Relaxed point defects in Ti2Sn3O10 (Cmm2)

Each is one defect in a periodic cell, named by the atoms that it adds and removes. Nearby atoms may have rearranged, and its site needn't be the most stable one. Unless it was free, the lattice is the bulk crystal's, which may come from another functional.

One interstitial Ti atom (O80Sn24Ti17, charge +4), loosely relaxed in r2SCAN:
121
Lattice="6.6335 -6.6432 0 -6.6335 -6.6432 0 0 0 -15.5515" pbc="T T T"
Sn -3.317 -6.649 -14.055
Sn 0.004 -3.317 -14.054
O 0.001 -12.034 -14.044
Sn -0.011 -9.964 -14.04
O -3.291 -8.734 -14.04
O 3.338 -8.723 -14.049
O -0.018 -7.886 -14.048
Sn 3.332 -6.646 -14.041
O 0.018 -5.4 -14.048
O -3.331 -4.566 -14.048
O 3.319 -4.575 -14.045
O -0.022 -1.233 -14.04
Ti -0.013 -13.25 -12.585
Ti 3.326 -9.949 -12.6
Ti -0.006 -6.66 -12.6
Ti 3.334 -3.36 -12.585
O -1.337 -9.986 -12.468
O 1.357 -9.916 -12.505
O -4.677 -6.663 -12.529
O 1.963 -6.693 -12.506
O -1.961 -6.63 -12.511
O 4.657 -6.623 -12.468
O -1.353 -3.336 -12.512
O 1.364 -3.304 -12.528
O 0.086 -11.976 -10.961
O -3.305 -8.688 -11.018
O 3.337 -8.727 -10.963
O -0.017 -7.882 -10.963
Sn -3.335 -6.663 -10.995
O 0.066 -5.332 -11.021
O -3.379 -4.635 -11.022
O 3.234 -4.634 -10.96
Sn 0.021 -3.303 -10.995
O -0.008 -1.278 -11.017
Sn 0.059 -9.922 -10.942
Sn 3.263 -6.688 -10.943
O -1.292 -10.023 -9.364
Sn -3.346 -9.921 -9.435
O 4.613 -6.587 -9.364
Sn -0.069 -6.527 -9.428
Sn -3.244 -3.439 -9.429
Sn 0.032 -0.045 -9.436
O -4.582 -6.687 -9.31
O -2.091 -6.583 -9.325
O -1.222 -3.383 -9.325
O 1.268 -3.279 -9.31
O 1.29 -9.75 -9.147
O 2.03 -6.861 -9.146
Ti -3.35 -6.71 -7.871
Ti 0.037 -3.256 -7.871
O -0.025 -12.021 -7.804
Ti -0.307 -10.226 -7.828
O 3.474 -8.686 -7.801
O -3.271 -8.643 -7.778
O -0.155 -7.924 -7.801
Ti 3.628 -6.384 -7.828
O 0.022 -5.308 -7.762
O -3.335 -4.659 -7.762
O 3.345 -4.589 -7.804
O -0.041 -1.323 -7.778
Ti 1.66 -8.305 -7.627
O 1.307 -9.78 -6.491
O 2.012 -6.83 -6.491
O -4.646 -6.691 -6.375
O 1.332 -3.275 -6.376
O -1.344 -10.012 -6.334
Ti -6.546 -6.702 -6.25
O -2.052 -6.57 -6.337
O 4.663 -6.597 -6.334
Ti -0.215 -6.453 -6.262
Ti -3.099 -3.512 -6.262
O -1.261 -3.397 -6.337
Ti 3.233 -3.263 -6.251
O 0.073 -11.987 -4.856
O 3.348 -8.736 -4.868
O -0.028 -7.873 -4.868
O 3.246 -4.623 -4.856
Sn 0.013 -9.918 -4.782
O -3.307 -8.711 -4.803
Sn 3.307 -6.692 -4.782
O 0.048 -5.347 -4.795
O -3.362 -4.619 -4.795
O -0.006 -1.255 -4.803
Sn -3.364 -6.669 -4.746
Sn 0.05 -3.297 -4.746
O -1.284 -9.987 -3.208
O 1.296 -9.923 -3.208
O -4.627 -6.669 -3.173
O 2.025 -6.687 -3.207
O -2.031 -6.632 -3.204
O 4.603 -6.622 -3.207
O -1.283 -3.334 -3.204
O 1.314 -3.297 -3.174
Sn -0.014 -13.234 -3.141
Sn 3.322 -9.929 -3.15
Sn -0.001 -6.681 -3.15
Sn 3.334 -3.375 -3.141
Sn 0.005 -9.96 -1.577
Sn -3.31 -6.647 -1.577
Sn 3.316 -6.65 -1.576
O 0.017 -5.377 -1.554
O -3.33 -4.59 -1.554
Sn -0.003 -3.319 -1.578
O 0.009 -11.995 -1.53
O -3.291 -8.704 -1.546
O 3.332 -8.686 -1.534
O -0.011 -7.924 -1.534
O 3.312 -4.615 -1.53
O -0.023 -1.262 -1.546
O -1.351 -9.969 -0.029
O 1.352 -9.956 -0.021
Ti -3.31 -9.942 -0.017
O -4.668 -6.665 -0.036
O 1.968 -6.654 -0.021
O -1.963 -6.627 -0.033
Ti 0.009 -6.625 -0.023
O 4.672 -6.641 -0.029
Ti -3.323 -3.341 -0.023
O -1.35 -3.339 -0.033
O 1.354 -3.302 -0.036
Ti -0.004 -0.024 -0.018

One interstitial Sn atom (O80Sn25Ti16, charge +4), loosely relaxed in r2SCAN:
121
Lattice="6.6335 -6.6432 0 -6.6335 -6.6432 0 0 0 -15.5515" pbc="T T T"
Ti -3.314 -9.937 -15.535
Ti 3.321 -9.906 -15.538
Ti 0.028 -6.595 -15.539
O 0.026 -12.009 -14.043
Sn 0 -9.929 -14.03
O -3.292 -8.684 -14.028
O 3.33 -8.681 -14.033
O 0.006 -7.853 -14.03
Sn -3.287 -6.607 -14.031
Sn 3.321 -6.596 -14.04
O 0.032 -5.366 -14.031
O -3.312 -4.53 -14.041
O 3.312 -4.526 -14.031
Sn 0.024 -3.292 -14.036
O 0.014 -1.212 -14.041
Ti 0.02 -13.242 -12.586
Ti -3.313 -9.912 -12.559
Ti 3.326 -9.936 -12.579
Ti 0.02 -6.63 -12.566
O -1.337 -9.939 -12.482
O 1.368 -9.923 -12.505
O -4.659 -6.62 -12.506
O -1.954 -6.603 -12.479
O 1.985 -6.627 -12.49
O 4.697 -6.601 -12.522
O -1.352 -3.294 -12.513
O 1.359 -3.265 -12.488
O 0.05 -11.979 -10.979
Sn 0.037 -9.936 -10.963
O -3.302 -8.659 -10.973
O 3.347 -8.655 -10.991
O 0.016 -7.884 -10.976
Sn -3.334 -6.612 -10.96
Sn 3.38 -6.624 -10.976
O 0.023 -5.304 -11.014
O -3.341 -4.571 -10.979
O 3.318 -4.588 -11.013
Sn -0.027 -3.276 -10.966
O -0.013 -1.25 -10.986
Sn 3.275 -9.936 -9.418
Sn -6.58 -6.625 -9.414
Sn 0.042 -6.55 -9.44
Sn 3.295 -3.347 -9.429
O -1.295 -9.963 -9.338
O 1.225 -9.924 -9.254
O -4.533 -6.644 -9.253
O -2.001 -6.567 -9.334
O 2.073 -6.577 -9.335
O 4.63 -6.518 -9.286
O -1.286 -3.378 -9.262
O 1.271 -3.288 -9.32
Ti -0.187 -9.67 -7.893
O 3.352 -8.541 -7.911
Ti -3.112 -6.84 -7.886
Ti 3.276 -6.532 -7.907
Ti 0.054 -3.389 -7.885
O -3.221 -8.67 -7.805
O -0.048 -7.857 -7.812
O 0.062 -5.294 -7.763
O 3.313 -4.614 -7.75
O -0.026 -1.319 -7.829
O 0.155 -11.988 -7.664
O -3.519 -4.618 -7.677
Ti 1.588 -11.65 -6.574
O -1.301 -9.939 -6.379
O 2.009 -6.654 -6.36
O -1.964 -6.579 -6.379
O 1.368 -3.248 -6.36
O 1.302 -9.788 -6.346
Sn 3.507 -9.644 -6.282
O -4.586 -6.777 -6.336
O 4.584 -6.703 -6.331
Ti 0.079 -6.56 -6.262
Ti 3.277 -3.326 -6.274
O -1.175 -3.238 -6.336
Ti -0.262 -0.345 -6.3
O 0.227 -11.972 -5.012
O -3.504 -4.587 -4.927
O -3.225 -8.7 -4.785
O -0.038 -7.837 -4.784
O 0.071 -5.356 -4.802
O 3.303 -4.535 -4.805
Sn -0.09 -9.857 -4.736
Sn -3.187 -6.682 -4.738
Sn 3.279 -6.547 -4.724
Sn 0.082 -3.333 -4.732
O -0.025 -1.268 -4.73
O 3.35 -8.579 -4.64
O 1.264 -9.933 -3.202
O -4.555 -6.629 -3.21
O 4.664 -6.481 -3.212
O -1.298 -3.388 -3.214
Sn 0.06 -13.186 -3.15
O -1.296 -10.015 -3.15
Sn 3.293 -9.982 -3.122
Sn -3.309 -9.934 -3.096
Sn 0.032 -6.598 -3.093
O 2.043 -6.571 -3.137
O -1.982 -6.529 -3.148
O 1.312 -3.277 -3.149
Sn 3.378 -6.615 -1.564
Sn -0.022 -3.272 -1.565
O -0.008 -1.222 -1.565
O 0.064 -11.967 -1.525
Sn 0.019 -9.925 -1.545
O 3.354 -8.664 -1.546
O -3.276 -8.645 -1.52
O -0.001 -7.888 -1.522
Sn -3.303 -6.608 -1.547
O 0.025 -5.321 -1.498
O -3.342 -4.57 -1.515
O 3.323 -4.565 -1.499
O -1.341 -9.942 -0.013
O 1.366 -9.906 -0.005
Ti -6.607 -6.634 -0.002
O -4.652 -6.633 -0.008
O -1.944 -6.595 -0.013
O 1.991 -6.627 -0.032
O 4.695 -6.61 -0.01
O -1.346 -3.279 -0.01
O 1.357 -3.258 -0.031

One interstitial Sn atom (O80Sn25Ti16, charge +2), loosely relaxed in r2SCAN:
121
Lattice="6.6335 -6.6432 0 -6.6335 -6.6432 0 0 0 -15.5515" pbc="T T T"
Ti 0.017 -13.266 -15.545
Ti -3.319 -9.944 -15.525
Ti 3.317 -9.916 -15.541
Ti 0.024 -6.608 -15.539
O 0.024 -12.013 -14.04
Sn -0.002 -9.937 -14.028
O -3.296 -8.695 -14.028
O 3.332 -8.685 -14.042
O 0.005 -7.856 -14.029
Sn -3.292 -6.619 -14.029
Sn 3.318 -6.603 -14.035
O 0.034 -5.365 -14.032
O -3.32 -4.542 -14.046
O 3.303 -4.54 -14.032
Sn 0.018 -3.292 -14.033
O -0.001 -1.215 -14.034
Ti 0.016 -13.261 -12.55
Ti 3.319 -9.942 -12.578
Ti 0.025 -6.62 -12.551
Ti -3.317 -9.928 -12.542
O -1.34 -9.947 -12.491
O 1.363 -9.914 -12.505
O -4.661 -6.646 -12.513
O -1.952 -6.614 -12.492
O 1.987 -6.632 -12.488
O 4.69 -6.594 -12.52
O -1.351 -3.297 -12.513
O 1.35 -3.256 -12.486
O 0.075 -11.964 -10.997
Sn 0.015 -9.922 -10.955
O -3.277 -8.685 -11.006
O 3.359 -8.663 -11.017
O 0.019 -7.878 -10.989
Sn -3.324 -6.636 -10.967
Sn 3.384 -6.625 -10.96
O 0.014 -5.309 -11.018
O -3.336 -4.589 -11.026
O 3.302 -4.585 -11.025
Sn -0.026 -3.263 -10.953
O -0.05 -1.223 -10.976
Sn 0.081 -13.202 -9.373
Sn 3.294 -9.971 -9.443
O -1.989 -6.629 -9.363
Sn 0.048 -6.561 -9.423
O 2.075 -6.532 -9.353
Sn 3.289 -3.34 -9.419
O -1.312 -9.989 -9.34
O 1.239 -9.89 -9.289
O -4.547 -6.789 -9.347
O 4.661 -6.423 -9.311
O -1.275 -3.386 -9.282
O 1.269 -3.285 -9.333
O 3.42 -8.454 -8.078
O -3.507 -4.837 -7.973
Ti -0.141 -9.771 -7.867
Ti -3.128 -6.81 -7.892
Ti 3.316 -6.52 -7.908
Ti 0.054 -3.378 -7.853
O -3.283 -8.671 -7.807
O -0.04 -7.883 -7.821
O -0.013 -1.27 -7.801
O 0.072 -5.299 -7.75
O 3.27 -4.615 -7.747
O 0.265 -11.889 -7.646
Ti -4.679 -4.761 -6.495
O -1.421 -9.941 -6.384
O -1.953 -6.628 -6.373
O -1.161 -3.252 -6.36
O 1.355 -3.237 -6.37
O 1.063 -9.726 -6.338
Sn 3.542 -9.425 -6.32
O -4.564 -6.689 -6.326
O 2.038 -6.748 -6.35
O 4.629 -6.702 -6.34
Ti 0.068 -6.62 -6.28
Ti 3.277 -3.306 -6.296
Ti -0.117 -0.171 -6.319
O 0.175 -11.937 -4.912
O -3.257 -8.725 -4.754
O -0.082 -7.846 -4.762
O 0.087 -5.356 -4.819
O -3.518 -4.702 -4.774
O 3.272 -4.534 -4.789
Sn 0.067 -3.315 -4.752
O -0.003 -1.238 -4.771
Sn -0.187 -9.885 -4.734
Sn -3.201 -6.728 -4.719
Sn 3.311 -6.527 -4.724
O 3.453 -8.536 -4.547
Sn 0.054 -13.185 -3.16
O 1.245 -9.893 -3.207
O -4.57 -6.718 -3.159
O 4.661 -6.44 -3.177
O -1.299 -3.414 -3.208
O -1.335 -10 -3.108
O -1.985 -6.574 -3.12
Sn 0.029 -6.584 -3.108
O 2.041 -6.566 -3.138
Sn -3.353 -3.368 -3.133
O 1.283 -3.278 -3.144
Sn 3.287 -3.318 -3.082
Sn 0.021 -9.92 -1.55
Sn 3.367 -6.632 -1.566
Sn -0.038 -3.272 -1.564
O -0.04 -1.222 -1.556
O 0.074 -11.967 -1.51
O -3.289 -8.671 -1.497
O 3.352 -8.683 -1.537
O 0.006 -7.88 -1.515
Sn -3.312 -6.63 -1.54
O 0.022 -5.323 -1.49
O -3.354 -4.585 -1.507
O 3.295 -4.581 -1.478
O -1.34 -9.946 -0.013
O 1.362 -9.905 -0.002
O -4.658 -6.648 0.001
O -1.95 -6.607 -0.009
O 1.987 -6.643 -0.026
O 4.685 -6.611 -0.008
O -1.354 -3.293 -0.005
O 1.345 -3.257 -0.027

One interstitial Sn atom (O80Sn25Ti16, charge +3, atomic moments summing to 0.9 μB), loosely relaxed in r2SCAN:
121
Lattice="6.6335 -6.6432 0 -6.6335 -6.6432 0 0 0 -15.5515" pbc="T T T"
Ti -3.315 -9.937 -15.534
Ti 3.323 -9.911 -15.538
Ti 0.027 -6.598 -15.535
O 0.025 -12.01 -14.041
Sn 0 -9.929 -14.033
O -3.295 -8.687 -14.027
O 3.333 -8.683 -14.035
O 0.006 -7.851 -14.03
Sn -3.292 -6.609 -14.032
Sn 3.324 -6.598 -14.038
O 0.035 -5.365 -14.032
O -3.313 -4.531 -14.04
O 3.31 -4.526 -14.032
Sn 0.022 -3.29 -14.035
O 0.011 -1.21 -14.043
Ti 0.018 -13.249 -12.571
Ti 3.324 -9.934 -12.566
Ti 0.024 -6.623 -12.551
Ti -3.316 -9.916 -12.546
O -1.339 -9.934 -12.488
O 1.366 -9.919 -12.508
O -4.657 -6.625 -12.504
O -1.952 -6.604 -12.487
O 1.986 -6.628 -12.49
O 4.691 -6.604 -12.516
O -1.351 -3.295 -12.513
O 1.355 -3.265 -12.485
O 0.043 -11.971 -10.996
Sn 0.031 -9.93 -10.964
O -3.298 -8.663 -10.978
O 3.346 -8.664 -10.991
O 0.013 -7.879 -10.982
Sn -3.319 -6.617 -10.959
Sn 3.37 -6.629 -10.961
O 0.021 -5.31 -11.015
O -3.337 -4.578 -10.993
O 3.32 -4.586 -11.015
Sn -0.032 -3.274 -10.955
O -0.015 -1.245 -10.991
Sn 0.036 -13.246 -9.414
Sn 3.279 -9.959 -9.411
Sn 0.041 -6.555 -9.426
Sn 3.297 -3.346 -9.421
O -1.294 -9.945 -9.34
O 1.233 -9.908 -9.283
O -4.54 -6.647 -9.28
O -1.998 -6.575 -9.333
O 2.071 -6.574 -9.33
O 4.621 -6.518 -9.299
O -1.288 -3.391 -9.274
O 1.272 -3.294 -9.329
Ti -0.157 -9.698 -7.892
O 3.351 -8.55 -7.921
Ti -3.163 -6.804 -7.878
Ti 3.29 -6.548 -7.875
Ti 0.06 -3.363 -7.871
O -0.021 -1.326 -7.861
O -3.236 -8.661 -7.809
O -0.027 -7.87 -7.808
O 0.071 -5.284 -7.763
O 3.308 -4.61 -7.754
O 0.125 -11.94 -7.728
O -3.531 -4.642 -7.686
Ti 1.521 -11.698 -6.477
O -1.31 -9.926 -6.384
O 2.013 -6.663 -6.361
O 4.595 -6.676 -6.352
O -1.935 -6.576 -6.38
O 1.366 -3.238 -6.365
O 1.286 -9.781 -6.336
Sn 3.476 -9.692 -6.309
O -4.54 -6.843 -6.33
Ti 0.066 -6.549 -6.271
O -1.191 -3.261 -6.348
Ti 3.294 -3.325 -6.285
Ti -0.18 -0.284 -6.33
O 0.178 -11.937 -4.932
O -3.51 -4.606 -4.911
O -3.207 -8.71 -4.779
O -0.043 -7.821 -4.778
O 0.079 -5.34 -4.801
O 3.303 -4.54 -4.807
Sn -0.096 -9.834 -4.73
O 3.367 -8.602 -4.66
Sn -3.159 -6.696 -4.738
Sn 3.313 -6.563 -4.746
Sn 0.067 -3.309 -4.741
O -0.033 -1.26 -4.725
Sn 0.058 -13.198 -3.151
O 1.269 -9.903 -3.195
O -4.547 -6.638 -3.214
O 2.058 -6.585 -3.155
O 4.659 -6.49 -3.199
O -1.299 -3.394 -3.206
O 1.306 -3.275 -3.152
O -1.299 -9.999 -3.139
Sn 3.295 -9.979 -3.122
Sn -3.314 -9.942 -3.1
Sn 0.046 -6.587 -3.097
O -1.972 -6.528 -3.139
Sn -3.305 -6.611 -1.551
Sn 3.372 -6.617 -1.567
Sn -0.019 -3.271 -1.565
O -0.008 -1.224 -1.557
O 0.068 -11.967 -1.527
Sn 0.02 -9.922 -1.546
O 3.358 -8.664 -1.541
O -3.28 -8.649 -1.52
O 0.003 -7.882 -1.52
O 0.037 -5.319 -1.496
O -3.346 -4.572 -1.514
O 3.315 -4.567 -1.497
O -1.341 -9.942 -0.013
O 1.366 -9.906 -0.005
Ti -6.61 -6.625 -0.002
O -4.653 -6.632 -0.009
O -1.946 -6.594 -0.013
O 1.991 -6.63 -0.028
O 4.693 -6.605 -0.011
O -1.345 -3.285 -0.01
O 1.357 -3.256 -0.026

O in place of one Ti atom (O81Sn24Ti15, charge -2), loosely relaxed in r2SCAN:
120
Lattice="6.6335 -6.6432 0 -6.6335 -6.6432 0 0 0 -15.5515" pbc="T T T"
Ti -3.3 -9.967 -15.545
Ti 0.008 -6.651 -15.529
Ti -3.309 -3.33 -15.542
O 0.013 -12.058 -14.051
O -3.306 -8.729 -14.074
O 3.34 -8.729 -14.058
O -3.308 -4.583 -14.059
O 3.31 -4.585 -14.069
O -0.007 -1.259 -14.071
Sn 0.006 -9.986 -14.018
O -0.007 -7.906 -14.049
Sn -3.311 -6.659 -14.042
Sn 3.326 -6.657 -14.037
O 0.007 -5.413 -14.039
Sn -0.002 -3.333 -14.044
O -1.354 -9.996 -12.512
O 1.357 -9.965 -12.501
O -4.659 -6.674 -12.522
O -1.968 -6.664 -12.509
Ti -0.006 -6.675 -12.515
O 1.959 -6.709 -12.517
O 4.665 -6.635 -12.502
O -1.337 -3.351 -12.512
Ti 3.33 -3.35 -12.514
Ti -3.32 -3.34 -12.51
O 1.335 -3.309 -12.527
Ti 0.004 -0.014 -12.524
O 0.069 -12.071 -11.058
O 3.164 -4.638 -11.092
O -3.368 -8.708 -11.043
O 3.393 -8.701 -11.048
O -0.044 -7.918 -11.011
O 0.006 -5.396 -11.004
O -3.278 -4.624 -11.039
O -0.013 -1.293 -10.994
Sn 0.008 -9.999 -10.864
Sn -3.322 -6.671 -10.939
Sn 3.296 -6.667 -10.94
Sn 0.011 -3.343 -10.942
O -1.432 -10.263 -9.585
Sn -0.005 -13.263 -9.378
Sn 3.269 -9.971 -9.377
O 1.331 -9.89 -9.425
Sn -0.008 -6.687 -9.368
Sn 3.298 -3.36 -9.391
O -2.042 -6.694 -9.323
O 2.028 -6.695 -9.313
O -4.581 -6.649 -9.329
O 4.569 -6.644 -9.338
O -1.298 -3.365 -9.337
O 1.265 -3.369 -9.325
O 0.008 -12.077 -7.758
O -3.364 -8.647 -7.784
O 3.368 -8.635 -7.764
Ti 3.347 -6.696 -7.788
Ti -3.32 -6.595 -7.789
O 0.016 -5.395 -7.779
O -3.288 -4.667 -7.783
Ti -0.086 -3.236 -7.813
O -0.009 -1.376 -7.815
O 3.309 -4.648 -7.724
O -0.648 -9.333 -7.56
O -0.04 -7.967 -7.611
Ti 0.017 -13.144 -6.367
O -4.622 -6.634 -6.36
O -1.99 -6.629 -6.366
O 1.998 -6.629 -6.355
O 4.644 -6.649 -6.384
O -1.28 -3.358 -6.371
O 1.298 -3.339 -6.366
Ti 3.181 -3.296 -6.395
Ti 3.245 -9.972 -6.313
O -1.348 -9.596 -6.314
Ti 0.014 -6.505 -6.256
O 1.505 -9.979 -6.157
O -0.029 -11.973 -4.813
Sn 0.061 -9.912 -4.815
O -3.365 -8.688 -4.796
O 3.437 -8.672 -4.766
O 0.052 -7.865 -4.77
Sn -3.292 -6.649 -4.783
Sn 3.349 -6.634 -4.794
O 0.001 -5.331 -4.755
O -3.199 -4.614 -4.758
O 3.393 -4.579 -4.838
Sn -0.013 -3.263 -4.775
O 0.017 -1.253 -4.785
Sn -3.285 -9.97 -3.192
O 1.32 -9.957 -3.167
O -1.254 -9.931 -3.204
O -2.003 -6.68 -3.164
Sn -6.62 -6.639 -3.182
O -4.594 -6.608 -3.181
O 2.05 -6.618 -3.181
O 4.625 -6.608 -3.172
Sn -3.286 -3.322 -3.166
O 1.313 -3.347 -3.184
Sn 0.024 -6.651 -3.135
O -1.262 -3.318 -3.144
Sn 0.018 -9.975 -1.59
Sn -3.306 -6.649 -1.59
Sn 3.333 -6.64 -1.588
Sn 0.038 -3.326 -1.582
O 0.011 -12.021 -1.538
O -3.311 -8.702 -1.541
O 3.329 -8.692 -1.524
O 0.024 -7.924 -1.508
O 0.016 -5.382 -1.513
O -3.302 -4.596 -1.525
O 3.338 -4.589 -1.544
O 0.021 -1.27 -1.536
O -1.33 -9.981 -0.03
O 1.353 -9.976 -0.018
O -4.655 -6.65 -0.034
O -1.961 -6.65 -0.029
O 1.98 -6.65 -0.027
O 4.673 -6.643 -0.029
O -1.333 -3.336 -0.039
O 1.359 -3.333 -0.025
Ti 0.008 -0.014 -0.001

O in place of one Ti atom (O81Sn24Ti15, charge -4), loosely relaxed in r2SCAN:
120
Lattice="6.6335 -6.6432 0 -6.6335 -6.6432 0 0 0 -15.5515" pbc="T T T"
Ti -3.294 -9.961 -15.536
Ti -3.298 -3.315 -15.547
O 0.016 -12.035 -14.065
O -3.31 -8.71 -14.069
O 3.334 -8.713 -14.068
O 0.024 -7.893 -14.058
Sn -3.298 -6.642 -14.051
Sn 3.334 -6.644 -14.051
O 0.016 -5.398 -14.07
O -3.292 -4.572 -14.078
O 3.331 -4.575 -14.08
O 0.024 -1.243 -14.077
Sn 0.023 -9.963 -14.009
Sn 0.019 -3.321 -14.044
Ti 0.021 -13.258 -12.529
Ti -3.297 -9.971 -12.499
O -1.34 -9.976 -12.507
O 1.365 -9.976 -12.495
O -1.953 -6.658 -12.528
Ti 0.02 -6.669 -12.512
O 1.986 -6.663 -12.527
O -4.647 -6.619 -12.526
O 4.682 -6.625 -12.534
Ti -3.316 -3.329 -12.504
O -1.329 -3.335 -12.534
O 1.349 -3.335 -12.528
O -3.38 -8.684 -11.088
O 3.405 -8.691 -11.08
O 0.003 -7.896 -11.058
O -3.241 -4.608 -11.068
O 3.255 -4.612 -11.077
O 0 -1.287 -11.055
O 0.009 -12.061 -11.043
Sn 3.346 -6.651 -10.954
O 0.011 -5.382 -11.025
Sn -3.291 -6.648 -10.948
Sn -0.001 -3.335 -10.947
Sn 0.003 -9.983 -10.829
O 1.383 -9.965 -9.46
O -1.406 -9.933 -9.496
Sn 3.315 -9.963 -9.372
O -4.569 -6.666 -9.37
O -2.036 -6.657 -9.353
Sn 0.004 -6.658 -9.369
O 2.047 -6.727 -9.397
O 4.597 -6.649 -9.354
O -1.285 -3.329 -9.36
O 1.269 -3.287 -9.379
Sn 3.299 -3.321 -9.374
Sn 0.01 -0.061 -9.383
O 3.066 -4.736 -7.886
O 0.097 -12.115 -7.812
O -3.38 -8.62 -7.78
O 3.341 -8.64 -7.775
O 0.045 -7.856 -7.761
Ti -3.333 -6.643 -7.791
Ti 3.262 -6.607 -7.812
O 0.007 -5.294 -7.812
O -3.273 -4.671 -7.78
Ti -0.023 -3.349 -7.755
O 0.008 -1.381 -7.794
O -1.649 -10.552 -6.915
Ti -0.009 -13.182 -6.428
Ti 3.239 -9.951 -6.365
Ti 0.005 -6.765 -6.386
O -1.993 -6.666 -6.372
O -4.613 -6.613 -6.363
O 4.632 -6.628 -6.41
O 1.328 -3.351 -6.384
O -1.292 -3.32 -6.369
Ti -3.3 -9.949 -6.338
O 2.017 -6.659 -6.342
O 1.48 -9.983 -6.19
O -1.41 -9.432 -6.016
O -0.029 -11.988 -4.813
Sn 0.111 -9.947 -4.779
O 3.404 -8.667 -4.763
Sn -3.298 -6.629 -4.791
Sn 3.358 -6.634 -4.801
O 0.004 -5.331 -4.778
O -3.211 -4.605 -4.758
O 3.336 -4.587 -4.77
Sn 0.033 -3.304 -4.794
O 0.026 -1.276 -4.783
O -3.488 -8.65 -4.734
O 0.097 -7.881 -4.749
Sn -3.283 -9.946 -3.174
O -1.247 -9.932 -3.165
O -2.001 -6.685 -3.169
Sn -6.604 -6.64 -3.205
O -4.587 -6.565 -3.161
Sn 0.031 -6.587 -3.183
O 2.063 -6.618 -3.168
O 4.639 -6.624 -3.169
Sn -3.266 -3.316 -3.179
O 1.34 -9.978 -3.131
O 1.318 -3.355 -3.145
O -1.25 -3.296 -3.148
Sn 0.02 -9.949 -1.574
Sn -3.289 -6.635 -1.591
Sn 3.345 -6.633 -1.595
Sn 0.033 -3.31 -1.582
O 0.007 -12.01 -1.536
O -3.304 -8.684 -1.522
O 3.34 -8.686 -1.525
O 0.036 -7.893 -1.533
O 0.007 -5.364 -1.511
O -3.267 -4.584 -1.521
O 3.362 -4.58 -1.524
O 0.037 -1.255 -1.535
O 1.363 -9.965 -0.017
O -1.32 -9.947 -0.012
O -1.949 -6.652 -0.031
Ti -6.614 -6.644 -0.017
O -4.643 -6.627 -0.039
Ti 0.019 -6.64 0.001
O 1.993 -6.636 -0.039
O 4.684 -6.645 -0.035
O -1.321 -3.302 -0.033
O 1.368 -3.32 -0.029

O in place of one Ti atom (O81Sn24Ti15, charge -1, atomic moments summing to 0.9 μB), loosely relaxed in r2SCAN:
120
Lattice="6.6335 -6.6432 0 -6.6335 -6.6432 0 0 0 -15.5515" pbc="T T T"
Ti 0.007 -6.645 -15.538
Ti -3.305 -3.326 -15.543
O -3.305 -8.727 -14.058
O 3.332 -8.724 -14.054
O -3.302 -4.577 -14.052
O 3.325 -4.576 -14.056
O 0.002 -1.251 -14.059
O 0.005 -12.052 -14.044
Sn 0.006 -9.98 -14.021
O 0.003 -7.9 -14.046
Sn 3.326 -6.651 -14.041
Sn -3.315 -6.649 -14.044
O 0.002 -5.406 -14.047
Sn 0.006 -3.325 -14.044
Ti 0 -13.283 -12.528
Ti -3.3 -9.976 -12.525
O -1.339 -9.975 -12.483
O 1.359 -9.967 -12.504
O -4.664 -6.651 -12.511
O -1.969 -6.669 -12.512
Ti -0.003 -6.666 -12.538
O 1.964 -6.672 -12.514
O 4.663 -6.64 -12.502
Ti -3.317 -3.333 -12.514
O -1.338 -3.328 -12.516
O 1.345 -3.323 -12.517
O 0.009 -12.04 -11.036
O -3.383 -8.702 -11.031
O 3.375 -8.698 -11.036
O -0.023 -7.906 -11.021
O -0.008 -5.371 -11.024
O -3.273 -4.619 -11.033
O 3.244 -4.621 -11.038
O -0.006 -1.282 -10.991
Sn 0.037 -9.975 -10.87
Sn -3.315 -6.663 -10.941
Sn 3.3 -6.663 -10.938
Sn -0.005 -3.326 -10.949
O -1.417 -10.072 -9.494
Sn -0.006 -13.262 -9.384
Sn 3.254 -9.975 -9.378
O 1.315 -9.923 -9.401
Sn -0.01 -6.644 -9.415
Sn 3.248 -3.34 -9.386
O -2.039 -6.697 -9.324
O 2.02 -6.693 -9.315
O -4.581 -6.646 -9.325
O 4.568 -6.643 -9.327
O -1.313 -3.362 -9.336
O 1.232 -3.382 -9.32
O -0.004 -12.081 -7.753
O -3.366 -8.646 -7.78
O 3.362 -8.644 -7.763
Ti 3.335 -6.707 -7.794
Ti -3.339 -6.595 -7.798
O -0.003 -5.438 -7.774
O -3.283 -4.672 -7.779
Ti -0.125 -3.221 -7.826
O -0.012 -1.377 -7.814
O -0.105 -8.048 -7.666
O 3.303 -4.649 -7.743
O -0.484 -9.409 -7.583
Ti 0.007 -13.146 -6.359
O -1.272 -9.649 -6.427
O 1.975 -6.656 -6.362
O 4.633 -6.654 -6.389
O -4.621 -6.638 -6.362
O -1.979 -6.642 -6.363
O -1.278 -3.365 -6.365
O 1.294 -3.354 -6.367
Ti 3.147 -3.315 -6.397
Ti 3.242 -9.984 -6.302
O 1.496 -9.989 -6.172
Ti -0.01 -6.5 -6.23
O 3.392 -4.585 -4.853
O -0.037 -11.973 -4.814
Sn 0.084 -9.925 -4.797
O -3.316 -8.708 -4.824
O 3.423 -8.687 -4.766
O 0.032 -7.883 -4.776
Sn -3.294 -6.66 -4.783
Sn 3.339 -6.649 -4.796
O 0.002 -5.339 -4.758
O -3.207 -4.622 -4.758
Sn -0.011 -3.257 -4.764
O 0.016 -1.251 -4.789
Sn -3.277 -9.976 -3.194
O 1.326 -9.963 -3.157
O -1.246 -9.941 -3.21
O -2.004 -6.682 -3.167
Sn -6.622 -6.644 -3.177
O -4.593 -6.63 -3.184
O 2.044 -6.621 -3.185
O 4.619 -6.618 -3.176
Sn -3.281 -3.33 -3.156
O 1.321 -3.342 -3.188
Sn 0.02 -6.669 -3.125
O -1.257 -3.321 -3.145
Sn 0.023 -9.98 -1.578
Sn -3.307 -6.65 -1.584
Sn 3.333 -6.644 -1.584
Sn 0.042 -3.326 -1.576
O 0.009 -12.023 -1.541
O -3.304 -8.705 -1.544
O 3.329 -8.694 -1.523
O 0.023 -7.932 -1.505
O 0.016 -5.381 -1.519
O -3.298 -4.601 -1.521
O 3.343 -4.591 -1.545
O 0.021 -1.272 -1.531
Ti -3.296 -9.968 -0.004
O -1.331 -9.977 -0.025
O 1.357 -9.98 -0.013
O -4.657 -6.651 -0.031
O -1.959 -6.656 -0.027
O 1.98 -6.641 -0.028
O 4.676 -6.643 -0.028
O -1.328 -3.329 -0.035
O 1.367 -3.332 -0.022
Ti 0.006 -0.018 -0.003
